Relaxed crystal structures

Ta2Si2N5 (P63/mmc), relaxed in r2SCAN:
{"group": "P6_3/mmc", "cell": {"a": 2.949, "c": 25.729}, "sites": [["Ta", "4e", 0, 0, 0.1945], ["Si", "4f", "1/3", "2/3", 0.0783], ["N", "2c", "1/3", "2/3", 0.25], ["N", "4f", "1/3", "2/3", 0.1459], ["N", "4f", "1/3", "2/3", 0.5599]]}

KTa6Si6N15 (P-62m), relaxed in r2SCAN:
{"group": "P-62m", "cell": {"a": 5.098, "c": 14.898}, "sites": [["K", "1b", 0, 0, 0.5], ["Ta", "2e", 0, 0, 0.0961], ["Ta", "4h", "1/3", "2/3", 0.0961], ["Si", "6i", 0.3345, 0, 0.2949], ["N", "3f", 0.3333, 0, 0], ["N", "6i", 0.3337, 0, 0.1814], ["N", "6i", 0.6679, 0, 0.3332]]}

CsTa6Si6N15 (P-62m), relaxed in r2SCAN:
{"group": "P-62m", "cell": {"a": 5.1, "c": 15.622}, "sites": [["Cs", "1b", 0, 0, 0.5], ["Ta", "2e", 0, 0, 0.0916], ["Ta", "4h", "1/3", "2/3", 0.0916], ["Si", "6i", 0.3341, 0, 0.2813], ["N", "3f", 0.3333, 0, 0], ["N", "6i", 0.3335, 0, 0.1729], ["N", "6i", 0.6673, 0, 0.3176]]}

CsTa8Si8N20 (P-6m2), relaxed in r2SCAN:
{"group": "P-6m2", "cell": {"a": 5.887, "c": 15.716}, "sites": [["Cs", "1b", 0, 0, 0.5], ["Ta", "2g", 0, 0, 0.0909], ["Ta", "6n", 0.5002, 0.4998, 0.0911], ["Si", "6n", 0.167, 0.833, 0.2796], ["Si", "2i", "2/3", "1/3", 0.2808], ["N", "3j", 0.1667, 0.8333, 0], ["N", "1e", "2/3", "1/3", 0], ["N", "6n", 0.1666, 0.8334, 0.1714], ["N", "2i", "2/3", "1/3", 0.1722], ["N", "6n", 0.8339, 0.1661, 0.3149], ["N", "2h", "1/3", "2/3", 0.3143]]}

CsTa14Si14N35 (P-6), relaxed in r2SCAN:
{"group": "P-6", "cell": {"a": 7.79, "c": 15.863}, "sites": [["Cs", "1b", 0, 0, 0.5], ["Ta", "2g", 0, 0, 0.0899], ["Ta", "6l", 0.2859, 0.8572, 0.0902], ["Ta", "6l", 0.7141, 0.143, 0.0903], ["Si", "6l", 0.1911, 0.2388, 0.2772], ["Si", "6l", 0.4766, 0.0954, 0.2784], ["Si", "2h", "1/3", "2/3", 0.2783], ["N", "3j", 0.1906, 0.2382, 0], ["N", "3j", 0.4762, 0.0954, 0], ["N", "1c", "1/3", "2/3", 0], ["N", "6l", 0.1903, 0.2379, 0.1693], ["N", "6l", 0.4757, 0.0951, 0.1699], ["N", "2h", "1/3", "2/3", 0.1697], ["N", "6l", 0.8102, 0.7628, 0.3109], ["N", "6l", 0.5242, 0.9048, 0.3103], ["N", "2i", "2/3", "1/3", 0.3104]]}

CsTa14W2Si16N40 (Amm2), relaxed in r2SCAN:
{"group": "Amm2", "cell": {"a": 15.875, "b": 11.749, "c": 10.168}, "sites": [["Cs", "2b", 0.5, 0, 0], ["Ta", "4c", 0.0897, 0, -0.0019], ["W", "4c", 0.0892, 0, 0.5002], ["Ta", "8f", 0.0903, 0.252, -0.0004], ["Ta", "8f", 0.0903, 0.1243, 0.2521], ["Ta", "8f", 0.0904, 0.3753, 0.2483], ["Si", "4c", 0.277, 0, 0.1671], ["Si", "4c", 0.2783, 0, 0.6661], ["Si", "8f", 0.278, 0.2501, 0.1667], ["Si", "8f", 0.2784, 0.1247, 0.4171], ["Si", "8f", 0.2766, 0.3745, 0.4167], ["N", "2a", 0, 0, 0.1671], ["N", "2a", 0, 0, 0.6656], ["N", "4d", 0, 0.2501, 0.1673], ["N", "4d", 0, 0.1241, 0.4174], ["N", "4d", 0, 0.3742, 0.4153], ["N", "4c", 0.1691, 0, 0.1658], ["N", "4c", 0.1696, 0, 0.665], ["N", "8f", 0.1697, 0.2491, 0.1663], ["N", "8f", 0.1695, 0.1233, 0.4176], ["N", "8f", 0.1689, 0.3747, 0.4174], ["N", "4c", 0.31, 0, 0.8339], ["N", "4c", 0.3101, 0, 0.333], ["N", "8f", 0.3096, 0.25, 0.8337], ["N", "8f", 0.3108, 0.1245, 0.0831], ["N", "8f", 0.3102, 0.3749, 0.0836]]}

InTa6Si6N15 (P-62m), relaxed in r2SCAN:
{"group": "P-62m", "cell": {"a": 5.099, "c": 15.082}, "sites": [["In", "1b", 0, 0, 0.5], ["Ta", "2e", 0, 0, 0.095], ["Ta", "4h", "1/3", "2/3", 0.0949], ["Si", "6i", 0.3342, 0, 0.2914], ["N", "3f", 0.3333, 0, 0], ["N", "6i", 0.3336, 0, 0.1792], ["N", "6i", 0.6679, 0, 0.3286]]}

TlTa6W2Si8N20 (P-6m2), relaxed in PBEsol:
{"group": "P-6m2", "cell": {"a": 5.845, "c": 15.063}, "sites": [["Tl", "1b", 0, 0, 0.5], ["W", "2g", 0, 0, 0.0931], ["Ta", "6n", 0.5003, 0.4997, 0.0949], ["Si", "6n", 0.1667, 0.8333, 0.2906], ["Si", "2i", "2/3", "1/3", 0.2931], ["N", "3j", 0.1663, 0.8337, 0], ["N", "1e", "2/3", "1/3", 0], ["N", "6n", 0.1641, 0.8359, 0.1772], ["N", "2i", "2/3", "1/3", 0.1796], ["N", "6n", 0.8343, 0.1657, 0.3291], ["N", "2h", "1/3", "2/3", 0.3257]]}

InTa8W6Si14N35 (P-6), relaxed in PBEsol:
{"group": "P-6", "cell": {"a": 7.704, "c": 15.062}, "sites": [["In", "1b", 0, 0, 0.5], ["Ta", "2g", 0, 0, 0.0945], ["W", "6l", 0.286, 0.8562, 0.0935], ["Ta", "6l", 0.7136, 0.1419, 0.0947], ["Si", "6l", 0.1911, 0.2395, 0.291], ["Si", "6l", 0.4762, 0.0948, 0.2919], ["Si", "2h", "1/3", "2/3", 0.2926], ["N", "3j", 0.1893, 0.2401, 0], ["N", "3j", 0.4743, 0.094, 0], ["N", "1c", "1/3", "2/3", 0], ["N", "6l", 0.1894, 0.2411, 0.1774], ["N", "6l", 0.472, 0.0906, 0.1776], ["N", "2h", "1/3", "2/3", 0.1764], ["N", "6l", 0.8112, 0.763, 0.3279], ["N", "6l", 0.5235, 0.9041, 0.327], ["N", "2i", "2/3", "1/3", 0.3254]]}

TlTa8W6Si14N35 (P-6), relaxed in r2SCAN:
{"group": "P-6", "cell": {"a": 7.713, "c": 15.216}, "sites": [["Tl", "1b", 0, 0, 0.5], ["Ta", "2g", 0, 0, 0.0942], ["W", "6l", 0.2859, 0.8561, 0.0931], ["Ta", "6l", 0.7139, 0.1424, 0.0944], ["Si", "6l", 0.191, 0.2395, 0.2889], ["Si", "6l", 0.4761, 0.0948, 0.2897], ["Si", "2h", "1/3", "2/3", 0.2905], ["N", "3j", 0.1896, 0.2398, 0], ["N", "3j", 0.4746, 0.0938, 0], ["N", "1c", "1/3", "2/3", 0], ["N", "6l", 0.1897, 0.2407, 0.1768], ["N", "6l", 0.4724, 0.0909, 0.177], ["N", "2h", "1/3", "2/3", 0.1759], ["N", "6l", 0.811, 0.7629, 0.3246], ["N", "6l", 0.5235, 0.9042, 0.3238], ["N", "2i", "2/3", "1/3", 0.3222]]}

CsTa14W2Si16N40 (C2), relaxed in r2SCAN:
{"group": "C2", "cell": {"a": 11.746, "b": 10.169, "c": 15.88, "beta": 90.06}, "sites": [["Cs", "2b", 0, -0.0004, 0.5], ["Ta", "4c", 0.0015, 0.0008, 0.0901], ["Ta", "4c", -0.0012, 0.501, 0.0905], ["W", "4c", 0.2502, -0.0002, 0.089], ["Ta", "4c", 0.25, -0.0004, 0.9098], ["Ta", "4c", 0.1266, 0.248, 0.0903], ["Ta", "4c", 0.1259, 0.251, 0.9095], ["Ta", "4c", 0.3736, 0.2478, 0.0904], ["Ta", "4c", 0.3739, 0.2507, 0.9095], ["Si", "4c", 0.0002, 0.1673, 0.2769], ["Si", "4c", 0.0005, 0.6663, 0.2783], ["Si", "4c", 0.2506, 0.1663, 0.2784], ["Si", "4c", 0.2499, 0.1667, 0.7218], ["Si", "4c", 0.1251, 0.4168, 0.2776], ["Si", "4c", 0.1249, 0.417, 0.7216], ["Si", "4c", 0.3752, 0.4164, 0.2764], ["Si", "4c", 0.374, 0.4166, 0.7228], ["N", "2a", 0, 0.1662, 0], ["N", "2a", 0, 0.6662, 0], ["N", "4c", 0.25, 0.1661, 0.0004], ["N", "4c", 0.1257, 0.417, -0.0004], ["N", "4c", 0.3742, 0.4168, -0.0004], ["N", "4c", 0.0002, 0.1672, 0.1692], ["N", "4c", 0.0002, 0.6678, 0.1699], ["N", "4c", 0.2499, 0.1642, 0.1696], ["N", "4c", 0.2495, 0.1666, 0.8302], ["N", "4c", 0.1244, 0.4164, 0.1692], ["N", "4c", 0.1257, 0.4173, 0.8304], ["N", "4c", 0.3761, 0.4165, 0.1687], ["N", "4c", 0.3739, 0.4175, 0.8309], ["N", "4c", 0.0007, 0.8342, 0.3103], ["N", "4c", 0.0001, 0.3331, 0.3096], ["N", "4c", 0.2501, 0.8335, 0.3104], ["N", "4c", 0.2494, 0.8332, 0.6908], ["N", "4c", 0.1249, 0.0832, 0.3109], ["N", "4c", 0.1242, 0.0828, 0.6894], ["N", "4c", 0.3754, 0.0835, 0.3103], ["N", "4c", 0.3745, 0.0832, 0.6899]]}
